Relaxed structures from a DFT study of these cases:
- MoO2Cl2 adsorbed on a full inhibitor layer of butanethiol (bound by BuSH + OH* → C4H9S* + H2O; 5.2 per nm²) on amorphous InGaZnO4 with 6.9 OH per nm²
- the reaction [C4H9S]* + MoO2Cl2 → Cl* + [C4H9S]MoO2Cl at a full inhibitor layer of butanethiol (bound by BuSH + OH* → C4H9S* + H2O; 5.2 per nm²) on amorphous InGaZnO4 with 6.9 OH per nm²
- the reaction MoO2Cl2 → MoO2Cl* + Cl* at a full inhibitor layer of butanethiol (bound by BuSH + OH* → C4H9S* + H2O; 5.2 per nm²) on amorphous InGaZnO4 with 6.9 OH per nm²
- MoO2Cl2 adsorbed on a full inhibitor layer of butanethiol (bound by BuSH + OH* → C4H9S* + H2O; 5.2 per nm²), less one molecule per cell, on amorphous InGaZnO4 with 6.9 OH per nm²
- the reaction MoO2Cl2 → MoO2Cl* + Cl* at a full inhibitor layer of butanethiol (bound by BuSH + OH* → C4H9S* + H2O; 5.2 per nm²), less one molecule per cell, on amorphous InGaZnO4 with 6.9 OH per nm²
- the reaction [C4H9S]* + MoO2Cl2 → Cl* + [C4H9S]MoO2Cl at a full inhibitor layer of butanethiol (bound by BuSH + OH* → C4H9S* + H2O; 5.2 per nm²), less one molecule per cell, on amorphous InGaZnO4 with 6.9 OH per nm²

They can include metastable forms and reference structures, such as a clean host or a free molecule. Learned potentials proposed many of the starting structures, and made any amorphous part.

A slab (C24Cl2Ga12H62In12MoO51S6Zn12), relaxed in r2SCAN+rVV10 with the first 49 atoms held:
182
Lattice="10.829 0 0 0.3179 10.7511 0 0 0 32.5" pbc="T T F"
H 6.159 1.301 6.038
H 9.985 6.903 6
O 6.706 1.677 6.732
H 1.831 8.44 6.737
O 10.09 6.826 6.95
O 8.868 9.608 7.05
H 6.772 5.285 7.134
O 2.513 8.651 7.381
H 3.297 10.146 7.561
Zn 3.717 7.121 7.902
Zn 6.086 3.032 8.03
O 6.423 4.947 7.963
O 2.601 5.678 8.016
In 7.698 0.346 8.124
Zn 0.766 6.134 8.088
Ga 9.493 8.29 8.071
O 3.888 10.652 8.162
O 5.386 7.717 8.442
O 4.489 2.702 9.114
O 0.259 7.92 9.051
O 1.716 3.176 9.243
Zn 1.709 9.127 9.236
Ga 4.83 9.322 9.173
O 7.258 2.042 9.269
In 2.622 1.39 9.402
H 9.552 5.044 9.396
O 10.501 5.272 9.447
O 6.345 10.305 9.376
O 8.415 7.617 9.45
In 3.377 4.463 9.578
In 6.727 6.307 9.645
O 9.246 10.389 9.787
O 0.994 0.127 9.881
O 3.435 8.629 10.243
In 5.629 1.426 10.6
O 8.09 4.944 10.619
O 4.987 5.459 10.582
Ga 10.218 0.599 10.681
O 9.913 2.411 10.734
Zn 8.079 2.971 10.749
In 10.23 7.105 10.838
In 7.68 9.351 10.783
In 0.573 3.853 10.89
O 3.678 0.929 11.12
O 2.184 5.177 11.183
Zn 4.381 7.154 11.381
O 6.287 7.765 11.385
O 6.467 2.804 11.964
Zn 2.419 8.977 11.968
O 0.611 8.499 11.735
O 6.618 0.117 11.967
O 10.374 5.424 12.196
Zn 5.679 4.578 12.318
O 8.811 8.274 12.306
O 1.541 2.389 12.421
O 10.017 0.291 12.526
Ga 8.66 4.897 12.598
Ga 2.961 1.229 12.776
O 3.351 7.454 12.957
Ga 10.29 9.265 12.972
Ga 7.139 7.611 13.135
In 2.419 5.524 13.203
O 7.095 5.748 13.154
O 8.763 3.082 13.366
O 2.732 10.297 13.355
In 6.615 1.382 13.565
In 10.661 2.119 13.597
O 4.198 4.56 13.643
O 4.407 1.623 13.861
O 5.944 8.766 14.029
Zn 4.045 8.822 14.222
H 0.946 7.302 14.492
O 0.26 8.798 14.528
O 1.247 6.367 14.685
Ga 4.56 3.203 14.84
O 0.616 3.687 14.866
O 9.007 5.153 14.891
O 7.572 0.171 14.99
O 6.429 3.038 14.959
O 8.183 7.968 14.955
Zn 1.576 10.172 15.055
Ga 8.183 3.505 15.184
O 0.113 0.934 15.33
Ga 7.003 9.363 15.438
Ga 10.827 5.304 15.61
Ga 8.268 6.455 16.002
Zn 10.108 8.502 16.122
Zn 8.961 0.724 16.225
S 3.316 9.441 16.301
O 9.095 2.614 16.46
H 2.386 7.208 16.515
In 0.539 2.564 16.735
S 3.414 2.815 16.713
O 9.964 6.712 16.697
H 6.137 0.908 17.112
C 3.016 7.83 17.148
H 4.1 5.086 17.19
H 4.013 7.383 17.208
O 0.575 4.661 17.308
S 6.694 5.659 17.282
S 6.471 9.264 17.574
S 10.315 10.045 17.685
C 3.603 4.308 17.766
C 5.781 0.286 17.936
H 4.693 0.369 17.96
H 2.593 4.654 17.982
H 10.863 5.08 17.985
C 2.432 7.979 18.541
H 1.443 8.444 18.486
H 8.36 6.644 18.748
H 5.429 3.843 18.779
H 8.815 4.153 18.791
C 7.564 5.912 18.892
H 2.277 6.961 18.922
S 0.75 1.632 18.988
C 4.379 4.004 19.034
H 8.522 9.165 19.04
H 10.005 8.2 19.126
H 7.482 0.727 19.191
C 9.605 9.218 19.162
C 6.387 0.749 19.25
H 4.363 8.467 19.343
H 3.26 9.825 19.253
H 6.11 1.802 19.376
H 4.023 3.061 19.463
C 8.111 4.628 19.485
C 3.319 8.759 19.503
H 7.3 3.903 19.602
H 4.638 6.057 19.627
H 6.826 6.365 19.559
H 2.099 3.517 19.722
C 1.21 3.014 20.091
H 0.404 3.749 20.121
C 4.233 5.131 20.053
H 3.167 5.323 20.217
H 6.557 9.679 20.398
C 10.018 9.906 20.448
H 9.268 0.159 20.491
H 11.101 10.059 20.456
H 5.127 10.686 20.453
C 6.221 10.721 20.468
H 9.743 5.355 20.699
C 8.769 4.873 20.843
H 2.358 0.588 20.973
H 9.378 2.8 21.014
C 2.947 8.537 20.961
H 3.514 1.88 21.194
H 3.069 7.485 21.232
H 1.904 8.804 21.159
H 5.957 4.632 21.285
C 4.889 4.83 21.394
H 8.17 5.586 21.423
C 1.462 2.467 21.493
C 2.592 1.451 21.602
C 8.921 3.578 21.63
H 10.038 8.092 21.601
H 3.573 9.131 21.63
H 8.517 8.953 21.674
C 9.603 9.097 21.671
C 6.379 0.587 21.775
H 7.465 0.7 21.784
H 5.948 1.583 21.914
H 0.542 2.013 21.879
H 7.944 3.208 21.948
H 4.438 3.948 21.858
H 1.685 3.32 22.145
H 4.777 5.668 22.086
O 1.149 5.786 22.064
H 9.535 3.708 22.524
H 6.418 10.731 22.639
C 2.823 1.007 23.039
C 10.045 9.767 22.965
H 0.304 9.874 22.992
H 9.3 0.018 23.053
H 3.622 0.266 23.109
H 1.916 0.563 23.459
H 3.098 1.853 23.676
Mo 0.872 6.092 23.692
O 10.078 6.482 23.845
H 9.739 9.192 23.841
Cl 2.147 7.814 24.363
Cl 1.312 4.243 24.89

A slab (C24Cl2Ga12H62In12MoO51S6Zn12), relaxed in r2SCAN+rVV10 with the first 49 atoms held:
182
Lattice="10.829 0 0 0.3179 10.7511 0 0 0 32.5" pbc="T T F"
H 6.159 1.301 6.038
H 9.985 6.903 6
O 6.706 1.677 6.732
H 1.831 8.44 6.737
O 10.09 6.826 6.95
O 8.868 9.608 7.05
H 6.772 5.285 7.134
O 2.513 8.651 7.381
H 3.297 10.146 7.561
Zn 3.717 7.121 7.902
Zn 6.086 3.032 8.03
O 6.423 4.947 7.963
O 2.601 5.678 8.016
In 7.698 0.346 8.124
Zn 0.766 6.134 8.088
Ga 9.493 8.29 8.071
O 3.888 10.652 8.162
O 5.386 7.717 8.442
O 4.489 2.702 9.114
O 0.259 7.92 9.051
O 1.716 3.176 9.243
Zn 1.709 9.127 9.236
Ga 4.83 9.322 9.173
O 7.258 2.042 9.269
In 2.622 1.39 9.402
H 9.552 5.044 9.396
O 10.501 5.272 9.447
O 6.345 10.305 9.376
O 8.415 7.617 9.45
In 3.377 4.463 9.578
In 6.727 6.307 9.645
O 9.246 10.389 9.787
O 0.994 0.127 9.881
O 3.435 8.629 10.243
In 5.629 1.426 10.6
O 8.09 4.944 10.619
O 4.987 5.459 10.582
Ga 10.218 0.599 10.681
O 9.913 2.411 10.734
Zn 8.079 2.971 10.749
In 10.23 7.105 10.838
In 7.68 9.351 10.783
In 0.573 3.853 10.89
O 3.678 0.929 11.12
O 2.184 5.177 11.183
Zn 4.381 7.154 11.381
O 6.287 7.765 11.385
O 6.467 2.804 11.964
Zn 2.419 8.977 11.968
O 0.613 8.494 11.74
O 6.617 0.117 11.967
O 10.374 5.422 12.195
Zn 5.681 4.579 12.317
O 8.813 8.273 12.299
O 1.539 2.387 12.423
O 10.022 0.286 12.527
Ga 8.663 4.894 12.601
Ga 2.96 1.23 12.777
O 3.353 7.458 12.958
Ga 10.29 9.261 12.975
Ga 7.141 7.611 13.132
In 2.423 5.53 13.201
O 7.097 5.747 13.155
O 8.764 3.076 13.366
O 2.732 10.297 13.357
In 6.617 1.382 13.564
In 10.662 2.113 13.602
O 4.2 4.563 13.643
O 4.406 1.625 13.863
O 5.945 8.767 14.025
Zn 4.049 8.83 14.223
H 0.943 7.298 14.496
O 11.087 8.794 14.534
O 1.247 6.362 14.687
Ga 4.561 3.206 14.84
O 0.61 3.677 14.876
O 9.011 5.146 14.885
O 8.189 7.97 14.936
O 7.587 0.168 14.978
O 6.429 3.034 14.958
Zn 1.576 10.164 15.058
Ga 8.184 3.499 15.183
O 0.113 0.928 15.338
Ga 7.01 9.363 15.428
Ga 10.828 5.299 15.611
Ga 8.264 6.457 15.979
Zn 10.116 8.5 16.135
Zn 8.966 0.715 16.226
S 3.318 9.441 16.306
O 9.089 2.609 16.463
H 2.426 7.192 16.508
In 0.529 2.561 16.746
S 3.407 2.836 16.714
O 9.952 6.707 16.695
H 6.155 0.918 17.038
C 3.044 7.822 17.146
H 4.089 5.108 17.195
S 6.645 5.699 17.223
H 4.049 7.393 17.203
O 0.575 4.665 17.313
S 6.471 9.288 17.561
S 10.313 10.041 17.703
C 3.603 4.325 17.773
C 5.806 0.322 17.884
H 4.719 0.42 17.924
H 2.593 4.662 17.999
H 10.856 5.088 17.983
C 2.456 7.949 18.539
H 1.458 8.397 18.486
H 8.8 4.228 18.683
H 8.252 6.721 18.724
H 5.448 3.892 18.767
C 7.494 5.946 18.842
H 2.318 6.924 18.909
S 0.7 1.65 19.016
C 4.394 4.006 19.029
H 7.53 0.76 19.113
H 9.962 8.195 19.136
H 8.503 9.195 19.06
C 6.436 0.811 19.177
C 9.588 9.223 19.179
H 6.187 1.874 19.27
H 3.267 9.799 19.258
H 4.073 3.036 19.423
C 8.103 4.675 19.402
H 4.374 8.445 19.375
H 7.322 3.921 19.54
H 6.736 6.346 19.519
C 3.326 8.735 19.512
H 2.134 3.484 19.683
H 4.574 6.043 19.733
C 1.227 3.04 20.079
H 0.456 3.812 20.088
C 4.212 5.077 20.102
H 3.14 5.213 20.283
H 4.842 0.061 20.397
C 5.938 0.081 20.417
H 6.573 9.784 20.387
H 9.3 0.159 20.512
C 10.023 9.895 20.465
H 11.11 10.019 20.468
H 9.762 5.417 20.569
C 8.79 4.936 20.741
H 9.399 2.866 20.946
H 2.312 0.617 21.027
C 2.925 8.52 20.964
H 1.873 8.763 21.133
H 3.504 1.885 21.166
H 5.981 4.738 21.331
H 8.204 5.664 21.314
H 3.072 7.478 21.26
C 4.893 4.723 21.417
C 1.477 2.536 21.499
C 2.585 1.496 21.617
C 8.954 3.659 21.553
H 9.968 8.07 21.607
H 3.519 9.144 21.637
C 6.415 0.737 21.705
H 7.506 0.792 21.741
H 8.497 9.025 21.709
C 9.591 9.097 21.691
H 6.036 1.76 21.781
H 4.598 3.726 21.755
O 6.197 7.691 21.846
H 0.552 2.115 21.906
H 7.98 3.299 21.893
H 1.725 3.405 22.125
H 4.602 5.425 22.204
H 9.582 3.811 22.434
H 6.085 0.193 22.591
C 10.096 9.727 22.982
H 0.359 9.779 22.982
H 3.639 0.343 23.131
C 2.85 1.096 23.061
H 9.716 10.746 23.095
H 1.951 0.681 23.523
Mo 6.203 7.556 23.52
H 3.162 1.956 23.661
H 9.784 9.159 23.859
Cl 7.356 5.728 24.143
O 6.994 8.911 24.108
Cl 4.099 7.552 24.316

A slab (C24Cl2Ga12H62In12MoO51S6Zn12), relaxed in r2SCAN+rVV10 with the first 49 atoms held:
182
Lattice="10.829 0 0 0.3179 10.7511 0 0 0 32.5" pbc="T T F"
H 6.159 1.301 6.038
H 9.985 6.903 6
O 6.706 1.677 6.732
H 1.831 8.44 6.737
O 10.09 6.826 6.95
O 8.868 9.608 7.05
H 6.772 5.285 7.134
O 2.513 8.651 7.381
H 3.297 10.146 7.561
Zn 3.717 7.121 7.902
Zn 6.086 3.032 8.03
O 6.423 4.947 7.963
O 2.601 5.678 8.016
In 7.698 0.346 8.124
Zn 0.766 6.134 8.088
Ga 9.493 8.29 8.071
O 3.888 10.652 8.162
O 5.386 7.717 8.442
O 4.489 2.702 9.114
O 0.259 7.92 9.051
O 1.716 3.176 9.243
Zn 1.709 9.127 9.236
Ga 4.83 9.322 9.173
O 7.258 2.042 9.269
In 2.622 1.39 9.402
H 9.552 5.044 9.396
O 10.501 5.272 9.447
O 6.345 10.305 9.376
O 8.415 7.617 9.45
In 3.377 4.463 9.578
In 6.727 6.307 9.645
O 9.246 10.389 9.787
O 0.994 0.127 9.881
O 3.435 8.629 10.243
In 5.629 1.426 10.6
O 8.09 4.944 10.619
O 4.987 5.459 10.582
Ga 10.218 0.599 10.681
O 9.913 2.411 10.734
Zn 8.079 2.971 10.749
In 10.23 7.105 10.838
In 7.68 9.351 10.783
In 0.573 3.853 10.89
O 3.678 0.929 11.12
O 2.184 5.177 11.183
Zn 4.381 7.154 11.381
O 6.287 7.765 11.385
O 6.467 2.804 11.964
Zn 2.419 8.977 11.968
O 0.611 8.498 11.735
O 6.619 0.118 11.967
O 10.377 5.42 12.195
Zn 5.684 4.58 12.314
O 8.81 8.272 12.304
O 1.539 2.391 12.428
O 10.019 0.289 12.528
Ga 8.667 4.893 12.612
Ga 2.961 1.231 12.777
O 3.348 7.455 12.955
Ga 10.287 9.263 12.971
Ga 7.137 7.609 13.134
In 2.423 5.523 13.2
O 7.098 5.746 13.157
O 8.763 3.076 13.375
O 2.73 10.299 13.355
In 6.616 1.385 13.565
In 10.66 2.117 13.606
O 4.202 4.562 13.639
O 4.405 1.626 13.865
O 5.937 8.759 14.025
Zn 4.04 8.82 14.225
H 0.945 7.285 14.498
O 11.084 8.787 14.525
O 1.252 6.351 14.69
Ga 4.56 3.207 14.841
O 0.617 3.667 14.893
O 9.023 5.15 14.881
O 7.562 0.164 14.986
O 6.429 3.039 14.955
O 8.18 7.971 14.952
Zn 1.564 10.168 15.045
Ga 8.181 3.511 15.197
O 0.097 0.923 15.34
Ga 6.99 9.357 15.437
Ga 10.839 5.29 15.626
Ga 8.284 6.457 15.99
Zn 10.115 8.508 16.126
Zn 8.941 0.723 16.221
S 3.292 9.431 16.297
O 9.089 2.611 16.468
H 2.399 7.182 16.499
S 3.419 2.873 16.726
O 9.978 6.712 16.691
In 0.526 2.544 16.759
H 6.101 0.903 17.062
H 4.162 5.139 17.141
C 2.992 7.824 17.149
H 3.997 7.402 17.247
O 0.566 4.644 17.333
S 6.727 5.628 17.265
S 6.4 9.268 17.558
C 3.625 4.4 17.731
S 10.263 10.046 17.701
C 5.707 0.297 17.881
H 4.619 0.392 17.864
H 2.621 4.782 17.908
H 10.855 5.062 18.012
H 1.35 8.387 18.425
C 2.358 7.974 18.519
H 8.794 4.023 18.748
H 8.445 6.529 18.722
H 5.415 3.915 18.793
C 7.619 5.833 18.87
H 2.242 6.96 18.921
S 0.769 1.598 19.013
C 4.364 4.106 19.024
H 8.422 9.159 18.984
H 9.903 8.195 19.12
C 9.5 9.212 19.145
H 7.36 0.708 19.211
C 6.265 0.777 19.21
H 3.062 9.879 19.212
H 6.027 1.843 19.287
H 4.241 8.587 19.344
H 3.979 3.184 19.467
H 1.891 3.699 19.501
C 8.117 4.523 19.451
H 6.905 6.314 19.543
C 3.18 8.824 19.48
H 7.278 3.833 19.58
H 4.594 6.179 19.564
C 4.234 5.251 20.024
C 1.322 2.98 20.082
H 3.172 5.413 20.237
H 4.59 0.09 20.354
C 5.684 0.058 20.42
H 6.274 9.747 20.385
C 9.868 9.891 20.448
H 9.14 0.154 20.477
H 0.445 3.502 20.467
H 10.952 10.013 20.5
H 9.791 5.183 20.643
H 3.052 1.954 20.847
C 8.799 4.743 20.801
C 2.796 8.61 20.936
H 9.37 2.655 21.004
H 1.731 8.8 21.102
C 2.157 2.448 21.242
H 6.041 4.865 21.177
H 2.993 7.58 21.242
C 4.969 4.996 21.334
H 8.238 5.482 21.385
H 1.07 0.63 21.568
C 8.903 3.448 21.596
H 9.766 8.06 21.57
H 8.287 8.992 21.609
C 9.379 9.083 21.645
H 3.356 9.271 21.601
C 6.136 0.67 21.737
H 7.226 0.688 21.808
H 5.785 1.703 21.824
H 2.503 3.308 21.83
H 4.6 4.089 21.819
H 7.908 3.1 21.883
O 1.124 5.758 21.903
H 4.837 5.828 22.031
C 1.436 1.472 22.162
H 9.484 3.574 22.513
H 5.755 0.115 22.597
H 0.549 1.953 22.589
H 3.208 0.44 22.853
C 9.808 9.705 22.967
H 10.897 9.758 23.034
H 9.429 10.726 23.062
C 2.343 0.96 23.271
Mo 0.778 6.005 23.528
O 9.975 6.374 23.628
H 9.443 9.129 23.819
H 1.821 0.263 23.932
H 2.725 1.779 23.885
Cl 2.001 7.719 24.306
Cl 1.185 4.121 24.682

A slab (C24Ga12H62In12O49S6Zn12), relaxed in r2SCAN+rVV10 with the first 49 atoms held:
177
Lattice="10.829 0 0 0.3179 10.7511 0 0 0 32.5" pbc="T T F"
H 6.159 1.301 6.038
H 9.985 6.903 6
O 6.706 1.677 6.732
H 1.831 8.44 6.737
O 10.09 6.826 6.95
O 8.868 9.608 7.05
H 6.772 5.285 7.134
O 2.513 8.651 7.381
H 3.297 10.146 7.561
Zn 3.717 7.121 7.902
Zn 6.086 3.032 8.03
O 6.423 4.947 7.963
O 2.601 5.678 8.016
In 7.698 0.346 8.124
Zn 0.766 6.134 8.088
Ga 9.493 8.29 8.071
O 3.888 10.652 8.162
O 5.386 7.717 8.442
O 4.489 2.702 9.114
O 0.259 7.92 9.051
O 1.716 3.176 9.243
Zn 1.709 9.127 9.236
Ga 4.83 9.322 9.173
O 7.258 2.042 9.269
In 2.622 1.39 9.402
H 9.552 5.044 9.396
O 10.501 5.272 9.447
O 6.345 10.305 9.376
O 8.415 7.617 9.45
In 3.377 4.463 9.578
In 6.727 6.307 9.645
O 9.246 10.389 9.787
O 0.994 0.127 9.881
O 3.435 8.629 10.243
In 5.629 1.426 10.6
O 8.09 4.944 10.619
O 4.987 5.459 10.582
Ga 10.218 0.599 10.681
O 9.913 2.411 10.734
Zn 8.079 2.971 10.749
In 10.23 7.105 10.838
In 7.68 9.351 10.783
In 0.573 3.853 10.89
O 3.678 0.929 11.12
O 2.184 5.177 11.183
Zn 4.381 7.154 11.381
O 6.287 7.765 11.385
O 6.467 2.804 11.964
Zn 2.419 8.977 11.968
O 0.613 8.49 11.743
O 6.606 0.113 11.963
O 10.373 5.423 12.201
Zn 5.677 4.579 12.308
O 8.81 8.272 12.304
O 1.551 2.387 12.418
O 10.027 0.281 12.522
Ga 8.66 4.888 12.601
Ga 2.973 1.23 12.786
O 3.343 7.448 12.958
Ga 10.29 9.258 12.978
Ga 7.138 7.604 13.128
In 2.407 5.523 13.213
O 7.097 5.743 13.15
O 8.775 3.07 13.357
O 2.746 10.292 13.361
In 6.602 1.379 13.557
In 10.669 2.106 13.579
O 4.202 4.573 13.632
O 4.406 1.654 13.877
O 5.944 8.761 14.018
Zn 4.044 8.783 14.245
H 0.94 7.285 14.526
O 11.079 8.782 14.538
O 1.237 6.349 14.724
O 7.641 0.152 14.908
Ga 4.586 3.249 14.859
O 0.592 3.679 14.868
O 8.979 5.126 14.909
O 6.45 3.011 14.959
O 8.189 7.961 14.954
Zn 1.579 10.147 15.048
Ga 8.209 3.453 15.181
O 0.116 0.913 15.309
Ga 7.025 9.381 15.393
Ga 10.792 5.289 15.628
Ga 8.195 6.426 15.995
Zn 10.041 8.464 16.101
Zn 9.005 0.672 16.184
S 3.322 9.458 16.312
O 9.101 2.567 16.478
In 0.542 2.536 16.716
S 3.399 2.827 16.695
O 9.876 6.68 16.725
H 6.231 1.042 16.835
H 2.203 7.35 16.758
S 6.344 5.69 16.904
O 0.475 4.621 17.335
H 3.901 7.367 17.26
C 2.963 7.93 17.281
H 3.961 5.036 17.502
S 6.477 9.463 17.52
C 5.922 0.527 17.746
S 10.318 9.99 17.676
H 4.847 0.686 17.853
C 3.467 4.173 17.946
H 10.708 5.011 17.982
H 2.428 4.443 18.125
C 6.582 6.18 18.653
H 6.7 7.263 18.693
C 2.548 8.237 18.711
H 1.691 8.917 18.701
H 8.663 5.699 18.839
H 7.746 0.864 18.854
C 6.674 1.08 18.944
S 1.248 1.613 18.881
H 6.588 2.172 18.899
H 5.219 3.767 19.145
H 5.631 5.943 19.132
H 9.822 8.162 19.11
H 8.474 9.31 19.083
H 4.005 9.756 19.114
C 4.129 3.732 19.242
H 2.199 7.292 19.154
C 9.559 9.224 19.16
H 3.856 2.693 19.445
H 7.589 4.405 19.36
C 7.725 5.493 19.371
H 4.518 8.146 19.567
C 3.657 8.825 19.572
H 0.485 3.635 19.993
H 10.111 2.346 20.122
C 0.356 2.562 20.162
H 3.856 5.655 20.213
C 6.145 0.592 20.286
H 5.065 0.778 20.328
H 9.547 0.188 20.411
C 3.665 4.593 20.416
H 0.376 9.822 20.399
C 10.114 9.872 20.415
H 6.583 10.255 20.357
H 2.576 4.5 20.502
C 7.834 6.012 20.801
H 7.965 7.098 20.771
C 3.216 9.099 21.002
H 2.45 9.879 21.025
H 9.933 5.552 21.067
H 6.887 5.837 21.324
H 6.687 2.359 21.411
H 7.905 1.089 21.458
C 6.829 1.277 21.461
C 0.944 2.156 21.507
H 2.025 2.333 21.482
H 2.799 8.202 21.47
H 0.821 1.076 21.636
H 8.844 4.283 21.618
C 8.976 5.366 21.564
H 4.05 9.441 21.617
C 4.321 4.193 21.73
H 5.404 4.332 21.686
H 9.836 8.152 21.672
C 9.588 9.219 21.688
H 8.494 9.283 21.711
H 4.141 3.138 21.951
H 6.435 0.934 22.42
H 0.442 3.959 22.576
H 3.942 4.783 22.567
H 9.053 5.743 22.586
C 0.341 2.876 22.707
H 10.095 2.672 22.754
C 10.169 9.855 22.944
H 9.611 0.17 22.992
H 0.429 9.76 22.96
H 9.778 9.385 23.848
C 1.003 2.45 24.011
H 2.072 2.677 23.995
H 0.898 1.374 24.167
H 0.566 2.959 24.871

A slab (C24Cl2Ga12H62In12MoO51S6Zn12), relaxed in r2SCAN+rVV10 with the first 49 atoms held:
182
Lattice="10.829 0 0 0.3179 10.7511 0 0 0 32.5" pbc="T T F"
H 6.159 1.301 6.038
H 9.985 6.903 6
O 6.706 1.677 6.732
H 1.831 8.44 6.737
O 10.09 6.826 6.95
O 8.868 9.608 7.05
H 6.772 5.285 7.134
O 2.513 8.651 7.381
H 3.297 10.146 7.561
Zn 3.717 7.121 7.902
Zn 6.086 3.032 8.03
O 6.423 4.947 7.963
O 2.601 5.678 8.016
In 7.698 0.346 8.124
Zn 0.766 6.134 8.088
Ga 9.493 8.29 8.071
O 3.888 10.652 8.162
O 5.386 7.717 8.442
O 4.489 2.702 9.114
O 0.259 7.92 9.051
O 1.716 3.176 9.243
Zn 1.709 9.127 9.236
Ga 4.83 9.322 9.173
O 7.258 2.042 9.269
In 2.622 1.39 9.402
H 9.552 5.044 9.396
O 10.501 5.272 9.447
O 6.345 10.305 9.376
O 8.415 7.617 9.45
In 3.377 4.463 9.578
In 6.727 6.307 9.645
O 9.246 10.389 9.787
O 0.994 0.127 9.881
O 3.435 8.629 10.243
In 5.629 1.426 10.6
O 8.09 4.944 10.619
O 4.987 5.459 10.582
Ga 10.218 0.599 10.681
O 9.913 2.411 10.734
Zn 8.079 2.971 10.749
In 10.23 7.105 10.838
In 7.68 9.351 10.783
In 0.573 3.853 10.89
O 3.678 0.929 11.12
O 2.184 5.177 11.183
Zn 4.381 7.154 11.381
O 6.287 7.765 11.385
O 6.467 2.804 11.964
Zn 2.419 8.977 11.968
O 0.589 8.497 11.785
O 6.56 0.097 11.969
O 10.341 5.408 12.119
Zn 5.688 4.571 12.332
O 1.544 2.403 12.42
O 8.783 8.277 12.371
O 10.014 0.288 12.518
Ga 8.651 4.89 12.502
Ga 2.967 1.244 12.79
O 3.402 7.49 12.987
Ga 7.139 7.567 13.103
Ga 10.277 9.276 13.05
In 2.47 5.561 13.194
O 7.153 5.722 13.202
O 2.76 10.292 13.334
O 8.848 3.215 13.416
In 6.583 1.366 13.58
In 10.68 2.092 13.605
O 4.231 4.598 13.651
O 4.404 1.699 13.876
O 6.075 8.671 14.126
Zn 4.151 8.892 14.207
O 0.874 6.2 14.287
H 0.765 7.185 14.358
O 10.999 8.779 14.632
O 7.761 0.102 14.77
O 6.465 3.051 14.946
Ga 4.592 3.279 14.902
O 0.653 3.597 14.967
Zn 1.598 10.034 15.091
Ga 8.233 3.491 15.217
O 0.188 0.864 15.261
O 8.282 7.874 15.347
O 8.966 5.205 15.382
Ga 7.166 9.39 15.463
Ga 10.864 5.164 15.686
Zn 9.074 0.561 16.159
S 3.558 9.838 16.198
Zn 10.033 8.293 16.309
O 9.102 2.456 16.407
Ga 7.893 6.373 16.363
H 6.379 1.317 16.692
In 0.614 2.38 16.743
S 3.336 2.809 16.693
Cl 1.03 6.865 16.977
H 3.29 7.587 16.997
S 6.072 5.488 17.194
C 3.697 8.493 17.431
H 9.773 3.934 17.504
O 10.628 4.407 17.49
H 4.774 8.39 17.525
S 6.82 9.817 17.589
C 6.135 0.87 17.655
S 10.441 9.997 17.687
H 5.06 0.97 17.799
H 3.76 4.915 17.825
O 9.021 6.859 17.775
C 3.294 3.978 18.12
H 2.238 4.177 18.308
H 7.986 1.448 18.591
H 6.424 7.402 18.65
H 2.088 9.272 18.646
H 6.732 2.632 18.68
H 4.788 6.766 18.719
C 6.91 1.554 18.767
C 5.84 6.486 18.756
C 3.077 8.822 18.78
S 1.18 1.513 18.947
H 8.834 9.067 19.231
H 4.068 10.689 19.158
H 3.723 2.254 19.301
C 3.943 3.322 19.331
H 5.026 3.426 19.262
Mo 9.64 5.962 19.281
H 2.901 7.872 19.302
C 9.631 9.801 19.326
O 8.841 4.474 19.428
H 8.862 0.014 19.548
C 3.967 9.71 19.639
H 4.971 9.277 19.664
H 9.889 2.261 19.857
H 0.304 3.491 19.969
C 0.109 2.432 20.102
C 6.118 5.843 20.099
C 6.536 1.08 20.165
H 7.125 5.45 20.168
Cl 0.937 5.929 20.188
H 11.066 8.454 20.214
H 7.015 10.749 20.247
H 5.464 1.232 20.315
H 5.454 5.002 20.261
C 10.626 9.434 20.407
H 0.625 10.145 20.389
O 8.939 6.882 20.51
H 2.331 3.7 20.668
C 3.409 3.857 20.654
H 3.546 4.942 20.725
H 6.513 7.759 20.993
H 7.233 2.886 21.143
C 3.461 9.892 21.062
H 2.564 10.511 21.087
H 8.382 1.562 21.186
C 7.319 1.802 21.249
C 5.895 6.878 21.2
H 4.852 7.217 21.18
C 0.404 2.033 21.542
H 3.212 8.93 21.519
H 10.843 1.033 21.743
H 1.486 1.974 21.699
H 4.216 10.371 21.689
H 3.856 2.091 21.824
H 9.09 8.784 21.771
C 9.965 9.438 21.784
C 4.031 3.17 21.86
H 5.111 3.325 21.902
H 9.595 10.445 22.009
H 6.978 1.524 22.249
H 9.58 3.187 22.312
H 0.3 3.997 22.412
C 10.639 3.025 22.539
H 7.287 6.03 22.617
C 6.238 6.331 22.578
H 0.447 7.967 22.677
H 3.602 3.547 22.791
H 5.625 5.459 22.821
C 10.929 8.984 22.873
H 0.98 9.632 22.917
H 6.071 7.08 23.354
H 10.456 8.996 23.856
C 10.797 2.542 23.975
H 10.278 1.592 24.125
H 1.021 2.382 24.219
H 10.392 3.261 24.688
